Relaxed structures: P42/mnm TiO2(100) on P63/mmc BaAgP(10-10)

3 cells of TiO2(100) on 1 of BaAgP(10-10), with [010] along [1-210]; the film is strained by −0.1% and −2.3% in the plane and +1.5% along its normal. The learned potential PET-MAD placed the film on the substrate, for up to three pairs of terminations. DFT then relaxed up to 6 Å on each side of the interface, with the rest of the substrate held and the rest of the film rigid, and the same atoms of each slab alone.

The interface (12 Ag, 12 Ba, 48 O, 12 P and 24 Ti atoms), relaxed in r2SCAN+rVV10:
108
Lattice="4.4837 0 0 0 8.8647 0 0 0 56" pbc="T T F"
Ag 2.243 6.646 6.574
P 0.002 6.645 7.539
Ba 2.246 0.033 8.854
Ba 2.241 4.402 8.856
P 0 2.22 10.079
Ag 4.482 6.648 10.113
Ag 2.246 2.215 11.431
P 2.24 6.653 11.383
Ba 0 0 12.709
Ba 0 4.432 12.709
P 2.242 2.216 14.003
Ag 2.242 6.649 14.003
Ag 0 2.216 15.297
P 0 6.649 15.297
Ba 2.242 0 16.592
Ba 2.242 4.432 16.592
P 0 2.216 17.886
Ag 0 6.649 17.886
Ag 2.242 2.216 19.18
P 2.242 6.649 19.18
Ba 0 0 20.475
Ba 0 4.432 20.475
P 2.242 2.216 21.769
Ag 2.242 6.649 21.769
Ag 0 2.216 23.064
P 0 6.649 23.064
Ba 2.242 0 24.358
Ba 2.242 4.432 24.358
P 0.057 2.173 25.586
Ag 4.468 6.62 25.711
Ag 2.406 2.256 26.763
P 2.221 6.805 26.92
Ba 0.166 8.767 28.33
Ba 3.928 4.882 28.907
P 1.496 2.67 28.951
Ag 3.026 1.731 30.363
O 0.339 6.512 31.122
O 0.126 0.537 31.21
O 0.029 3.699 31.335
Ti 0.787 2.145 32.107
Ti 0.781 5.074 32.326
Ti 0.78 7.991 32.285
O 1.909 0.606 32.925
O 1.919 3.586 32.923
O 1.918 6.555 33.012
O 4.09 2.094 33.585
O 4.07 7.988 33.631
O 4.068 5.092 33.676
Ti 3.07 0.648 34.471
Ti 3.083 3.549 34.489
Ti 3.016 6.534 34.586
O 2.165 2.102 35.327
O 2.148 5.035 35.349
O 2.163 8.034 35.36
O 4.411 0.627 35.937
O 4.405 3.575 35.94
O 4.405 6.536 35.956
Ti 0.818 2.098 36.838
Ti 0.818 5.053 36.838
Ti 0.818 8.008 36.838
O 1.711 0.624 37.736
O 1.711 3.579 37.736
O 1.711 6.534 37.736
O 3.951 2.106 38.269
O 3.951 5.06 38.269
O 3.951 8.015 38.269
Ti 3.059 0.622 39.166
Ti 3.059 3.577 39.166
Ti 3.059 6.532 39.166
O 2.168 2.097 40.066
O 2.168 5.052 40.066
O 2.168 8.007 40.066
O 4.411 0.617 40.598
O 4.411 3.572 40.598
O 4.411 6.527 40.598
Ti 0.818 2.098 41.496
Ti 0.818 5.053 41.496
Ti 0.818 8.008 41.496
O 1.711 0.624 42.394
O 1.711 3.579 42.394
O 1.711 6.534 42.394
O 3.951 2.106 42.927
O 3.951 5.06 42.927
O 3.951 8.015 42.927
Ti 3.059 0.622 43.824
Ti 3.059 3.577 43.824
Ti 3.059 6.532 43.824
O 2.204 2.103 44.719
O 2.204 5.058 44.719
O 2.204 8.013 44.719
O 4.439 0.626 45.291
O 4.439 3.581 45.291
O 4.439 6.536 45.291
Ti 0.785 2.103 46.172
Ti 0.785 5.058 46.172
Ti 0.785 8.013 46.172
O 1.832 0.625 47.023
O 1.832 3.58 47.023
O 1.832 6.535 47.023
O 4.175 2.104 47.67
O 4.175 5.059 47.67
O 4.175 8.014 47.67
Ti 2.978 0.619 48.442
Ti 2.978 3.574 48.442
Ti 2.978 6.529 48.442
O 2.452 2.101 49.404
O 2.452 5.056 49.404
O 2.452 8.011 49.404

The strained slab of P42/mnm TiO2(100) alone (48 O and 24 Ti atoms), relaxed in r2SCAN+rVV10:
72
Lattice="4.4837 0 0 0 8.8647 0 0 0 32" pbc="T T F"
O 0.208 0.613 6.929
O 0.208 3.568 6.928
O 0.208 6.523 6.929
Ti 0.738 2.09 7.888
Ti 0.738 5.045 7.887
Ti 0.738 8 7.888
O 1.929 0.614 8.664
O 1.929 3.568 8.664
O 1.929 6.523 8.664
O 4.078 2.091 9.317
O 4.078 5.046 9.318
O 4.078 8.001 9.318
Ti 3.033 0.616 10.158
Ti 3.034 3.571 10.157
Ti 3.033 6.525 10.158
O 2.187 2.091 11.039
O 2.187 5.046 11.039
O 2.187 8.001 11.039
O 4.432 0.614 11.621
O 4.432 3.569 11.621
O 4.432 6.524 11.621
Ti 0.819 2.088 12.506
Ti 0.819 5.043 12.506
Ti 0.819 7.997 12.506
O 1.712 0.614 13.403
O 1.712 3.569 13.403
O 1.712 6.524 13.403
O 3.952 2.095 13.937
O 3.952 5.05 13.937
O 3.952 8.005 13.937
Ti 3.061 0.612 14.834
Ti 3.061 3.567 14.834
Ti 3.061 6.522 14.834
O 2.169 2.087 15.734
O 2.169 5.042 15.734
O 2.169 7.997 15.734
O 4.412 0.607 16.265
O 4.412 3.562 16.265
O 4.412 6.517 16.265
Ti 0.819 2.088 17.164
Ti 0.819 5.043 17.164
Ti 0.819 7.997 17.164
O 1.712 0.614 18.062
O 1.712 3.569 18.062
O 1.712 6.524 18.062
O 3.952 2.095 18.595
O 3.952 5.05 18.595
O 3.952 8.005 18.595
Ti 3.061 0.612 19.492
Ti 3.061 3.567 19.492
Ti 3.061 6.522 19.492
O 2.205 2.093 20.387
O 2.205 5.048 20.387
O 2.205 8.003 20.387
O 4.44 0.616 20.958
O 4.44 3.571 20.958
O 4.44 6.525 20.958
Ti 0.786 2.093 21.84
Ti 0.786 5.048 21.84
Ti 0.786 8.002 21.84
O 1.833 0.614 22.691
O 1.833 3.569 22.691
O 1.833 6.524 22.691
O 4.176 2.094 23.337
O 4.176 5.049 23.337
O 4.176 8.004 23.337
Ti 2.98 0.609 24.11
Ti 2.98 3.564 24.11
Ti 2.98 6.519 24.11
O 2.453 2.091 25.072
O 2.453 5.045 25.072
O 2.453 8 25.072
